Relaxed structures from a DFT study of the step SiMe3(NMe2) → SiMe3* + NMe2* on bare AlN(10-10)

They can include metastable forms, forms that only their symmetry keeps from distorting, and reference structures, such as a clean host or a free molecule. Many lattices were held, and may come from another functional. Learned potentials proposed many of the starting structures, and made any amorphous part.

A slab (48 Al, 5 C, 15 H, 49 N and 1 Si atoms), relaxed in r2SCAN+rVV10 with the first 48 atoms held:
118
Lattice="10.556 0 0 -4.6852 8.7729 0 0 0 23" pbc="T T F"
N 8.3 0.931 4.751
N 0.482 2.393 4.75
N 3.22 3.856 4.75
N 5.958 5.318 4.75
N -1.861 6.78 4.75
N 0.877 8.242 4.75
Al 1.306 0.851 4.951
Al 4.044 2.313 4.951
Al 6.782 3.775 4.952
Al -1.037 5.237 4.951
Al 1.701 6.699 4.951
Al 4.439 8.161 4.951
Al 6.656 0.716 5.513
Al -1.162 2.178 5.513
Al 1.576 3.64 5.513
Al 4.313 5.102 5.513
Al -3.505 6.564 5.513
Al -0.767 8.026 5.513
N 3.024 0.928 5.59
N 5.762 2.39 5.59
N -2.057 3.853 5.59
N 0.681 5.315 5.59
N 3.419 6.777 5.59
N -4.399 8.239 5.59
Al -0.009 0.019 7.43
N 6.92 0.221 7.39
Al 2.728 1.482 7.43
N -0.898 1.683 7.39
Al 5.466 2.944 7.431
N 1.84 3.146 7.39
Al -2.352 4.406 7.431
N 4.577 4.608 7.39
Al 0.386 5.868 7.43
N -3.241 6.07 7.39
Al 3.124 7.33 7.43
N -0.503 7.532 7.39
Al 5.277 0.003 8.262
N 1.644 0.218 8.285
Al 8.015 1.465 8.262
N 4.381 1.68 8.285
Al 0.197 2.927 8.262
N 7.119 3.143 8.286
Al 2.934 4.389 8.262
N -0.699 4.605 8.285
Al 5.673 5.851 8.262
N 2.039 6.067 8.285
Al -2.146 7.314 8.262
N 4.777 7.529 8.285
Al 1.376 0.736 10.097
N 8.278 0.952 10.075
Al 4.101 2.203 10.083
N 0.479 2.411 10.074
Al 6.837 3.652 10.097
N 3.21 3.875 10.066
Al -0.981 5.126 10.088
N 5.944 5.33 10.073
Al 1.761 6.586 10.088
N -1.867 6.809 10.073
Al 4.5 8.053 10.088
N 0.868 8.258 10.061
Al 9.373 2.211 10.915
Al 1.562 3.687 10.93
Al 4.282 5.141 10.928
N 0.659 5.341 10.946
Al -3.52 6.599 10.915
N 3.409 6.811 10.948
Al -0.761 8.061 10.949
Al 6.622 0.727 10.953
N 3.033 0.961 10.983
N 5.73 2.398 10.982
N 8.482 3.874 10.959
N -4.408 8.265 10.961
N 6.894 0.218 12.772
Al 2.727 1.432 12.81
N -0.882 1.655 12.754
Al 5.508 2.919 12.806
N 1.871 3.113 12.757
Al -2.331 4.371 12.831
N 4.588 4.566 12.75
Al 0.403 5.859 12.81
N -3.227 6.042 12.754
Al 3.12 7.309 12.815
N -0.488 7.551 12.759
Al 5.878 8.753 12.833
Al 7.953 1.569 13.385
Al 0.14 3.049 13.362
Al 5.602 5.968 13.36
Al -2.192 7.419 13.39
Al 2.88 4.495 13.483
N 2.047 6.046 13.528
N 1.657 0.191 13.599
N 7.132 3.119 13.596
N -0.682 4.591 13.582
N 4.777 7.507 13.587
Al 0.606 8.737 13.735
N 4.372 1.702 13.783
H 3.706 4.887 15.387
Si 4.132 2.208 15.466
H 2.136 4.026 15.478
N 0.805 8.237 15.483
C 3.223 3.926 15.638
H -1.064 7.258 15.649
H 7.489 0.135 15.676
H 0.339 6.177 15.777
H 2.174 0.727 15.892
H 6.154 3.547 16.048
C -0.027 7.187 16.025
H 2.588 7.189 15.969
C 2.108 8.172 16.107
H 6.411 1.857 16.447
C 5.665 2.65 16.435
C 2.958 1.188 16.499
H 3.269 3.983 16.732
H 3.494 0.402 17.03
H -0.113 7.26 17.122
H 2.481 1.829 17.249
H 2.054 8.384 17.188
H 5.358 2.833 17.472

A slab (48 Al, 5 C, 15 H, 49 N and 1 Si atoms), relaxed in rev-vdW-DF2 with the first 48 atoms held:
118
Lattice="10.556 0 0 -4.6852 8.7729 0 0 0 23" pbc="T T F"
N 8.3 0.931 4.751
N 0.482 2.393 4.75
N 3.22 3.856 4.75
N 5.958 5.318 4.75
N -1.861 6.78 4.75
N 0.877 8.242 4.75
Al 1.306 0.851 4.951
Al 4.044 2.313 4.951
Al 6.782 3.775 4.952
Al -1.037 5.237 4.951
Al 1.701 6.699 4.951
Al 4.439 8.161 4.951
Al 6.656 0.716 5.513
Al -1.162 2.178 5.513
Al 1.576 3.64 5.513
Al 4.313 5.102 5.513
Al -3.505 6.564 5.513
Al -0.767 8.026 5.513
N 3.024 0.928 5.59
N 5.762 2.39 5.59
N -2.057 3.853 5.59
N 0.681 5.315 5.59
N 3.419 6.777 5.59
N -4.399 8.239 5.59
Al -0.009 0.019 7.43
N 6.92 0.221 7.39
Al 2.728 1.482 7.43
N -0.898 1.683 7.39
Al 5.466 2.944 7.431
N 1.84 3.146 7.39
Al -2.352 4.406 7.431
N 4.577 4.608 7.39
Al 0.386 5.868 7.43
N -3.241 6.07 7.39
Al 3.124 7.33 7.43
N -0.503 7.532 7.39
Al 5.277 0.003 8.262
N 1.644 0.218 8.285
Al 8.015 1.465 8.262
N 4.381 1.68 8.285
Al 0.197 2.927 8.262
N 7.119 3.143 8.286
Al 2.934 4.389 8.262
N -0.699 4.605 8.285
Al 5.673 5.851 8.262
N 2.039 6.067 8.285
Al -2.146 7.314 8.262
N 4.777 7.529 8.285
Al 1.378 0.734 10.113
N 8.278 0.954 10.087
Al 4.104 2.201 10.099
N 0.479 2.413 10.085
Al 6.839 3.649 10.113
N 3.209 3.876 10.078
Al -0.98 5.124 10.103
N 5.944 5.331 10.085
Al 1.763 6.584 10.103
N -1.867 6.811 10.085
Al 4.503 8.052 10.103
N 0.868 8.26 10.073
Al -1.18 2.209 10.945
Al -3.519 6.596 10.945
Al 6.626 0.725 10.981
N 3.032 0.962 11.015
N 5.73 2.4 11.014
Al 1.563 3.683 10.958
N 8.482 3.876 10.992
Al 4.285 5.138 10.956
N 0.658 5.342 10.977
N 3.409 6.813 10.979
Al -0.76 8.058 10.977
N -4.408 8.267 10.993
N 6.892 0.218 12.811
N -0.879 1.656 12.791
N 1.874 3.112 12.795
N 4.589 4.563 12.788
Al 0.405 5.859 12.849
N -3.225 6.041 12.791
N -0.486 7.554 12.797
Al 2.734 1.429 12.855
Al 5.509 2.912 12.851
Al -2.329 4.368 12.873
Al 3.122 7.309 12.854
Al -4.673 8.752 12.875
Al 7.957 1.565 13.447
Al 0.144 3.047 13.425
Al 5.604 5.964 13.421
Al 2.881 4.496 13.529
Al -2.189 7.414 13.453
N -0.682 4.597 13.645
N 2.045 6.053 13.59
N 4.775 7.512 13.649
N 1.657 0.196 13.667
N 7.131 3.123 13.663
N 4.374 1.702 13.846
Al 0.609 8.732 13.794
Si 4.132 2.207 15.547
H 3.708 4.899 15.466
H 2.125 4.031 15.553
N 0.804 8.232 15.555
C 3.219 3.932 15.722
H -1.07 7.239 15.706
H 7.489 0.154 15.752
H 0.345 6.158 15.856
H 2.159 0.719 15.959
H 2.607 7.19 16.036
H 6.171 3.55 16.113
C -0.029 7.176 16.096
C 2.111 8.174 16.18
C 5.672 2.659 16.523
C 2.941 1.183 16.58
H 6.419 1.857 16.562
H 3.261 3.988 16.826
H 3.472 0.394 17.128
H -0.126 7.255 17.201
H 2.452 1.836 17.324
H 2.054 8.379 17.272
H 5.354 2.871 17.56

A slab (48 Al, 5 C, 15 H, 49 N and 1 Si atoms), relaxed in PBEsol with the first 48 atoms held:
118
Lattice="10.556 0 0 -4.6852 8.7729 0 0 0 23" pbc="T T F"
N 8.3 0.931 4.751
N 0.482 2.393 4.75
N 3.22 3.856 4.75
N 5.958 5.318 4.75
N -1.861 6.78 4.75
N 0.877 8.242 4.75
Al 1.306 0.851 4.951
Al 4.044 2.313 4.951
Al 6.782 3.775 4.952
Al -1.037 5.237 4.951
Al 1.701 6.699 4.951
Al 4.439 8.161 4.951
Al 6.656 0.716 5.513
Al -1.162 2.178 5.513
Al 1.576 3.64 5.513
Al 4.313 5.102 5.513
Al -3.505 6.564 5.513
Al -0.767 8.026 5.513
N 3.024 0.928 5.59
N 5.762 2.39 5.59
N -2.057 3.853 5.59
N 0.681 5.315 5.59
N 3.419 6.777 5.59
N -4.399 8.239 5.59
Al -0.009 0.019 7.43
N 6.92 0.221 7.39
Al 2.728 1.482 7.43
N -0.898 1.683 7.39
Al 5.466 2.944 7.431
N 1.84 3.146 7.39
Al -2.352 4.406 7.431
N 4.577 4.608 7.39
Al 0.386 5.868 7.43
N -3.241 6.07 7.39
Al 3.124 7.33 7.43
N -0.503 7.532 7.39
Al 5.277 0.003 8.262
N 1.644 0.218 8.285
Al 8.015 1.465 8.262
N 4.381 1.68 8.285
Al 0.197 2.927 8.262
N 7.119 3.143 8.286
Al 2.934 4.389 8.262
N -0.699 4.605 8.285
Al 5.673 5.851 8.262
N 2.039 6.067 8.285
Al -2.146 7.314 8.262
N 4.777 7.529 8.285
Al 1.378 0.735 10.106
N 8.277 0.953 10.082
Al 4.103 2.202 10.092
N 0.479 2.413 10.08
Al 6.837 3.65 10.106
N 3.21 3.876 10.072
Al -0.98 5.124 10.097
N 5.943 5.331 10.08
Al 1.762 6.584 10.097
N -1.867 6.81 10.078
Al 4.501 8.051 10.098
N 0.868 8.26 10.066
Al 9.375 2.209 10.931
Al 1.564 3.685 10.947
Al 4.283 5.139 10.945
Al -3.519 6.598 10.932
Al 6.623 0.726 10.968
N 3.032 0.963 11.001
N 5.729 2.4 11.002
N 8.481 3.876 10.979
N 0.659 5.342 10.967
N 3.407 6.814 10.97
Al -0.761 8.06 10.962
N -4.408 8.267 10.98
N 6.889 0.218 12.794
Al 2.731 1.429 12.836
N -0.88 1.656 12.774
Al 5.507 2.915 12.833
N 1.873 3.113 12.777
N 4.588 4.565 12.771
Al 0.405 5.86 12.834
N -3.227 6.042 12.774
Al 3.12 7.309 12.841
N -0.486 7.554 12.774
Al -2.33 4.37 12.853
Al -4.673 8.752 12.856
Al 7.953 1.569 13.41
Al 0.139 3.056 13.384
Al 5.598 5.972 13.383
Al -2.189 7.417 13.422
Al 2.882 4.493 13.517
N 1.656 0.195 13.646
N 7.131 3.125 13.643
N -0.686 4.601 13.626
N 2.044 6.053 13.58
N 4.772 7.517 13.632
N 4.37 1.705 13.817
Al 0.599 8.742 13.763
H 3.745 4.894 15.438
Si 4.124 2.195 15.519
H 2.141 4.056 15.487
N 0.759 8.249 15.523
C 3.234 3.931 15.671
H -1.14 7.315 15.655
H 7.433 0.169 15.76
H 0.245 6.18 15.756
H 2.137 0.733 15.867
H 6.346 3.255 15.92
C -0.094 7.205 16.031
H 2.555 7.188 15.963
C 2.056 8.165 16.149
C 2.903 1.19 16.519
C 5.663 2.608 16.497
H 6.216 1.701 16.781
H 3.246 3.975 16.776
H 3.42 0.39 17.071
H -0.188 7.251 17.141
H 2.398 1.84 17.255
H 1.994 8.321 17.25
H 5.362 3.124 17.427
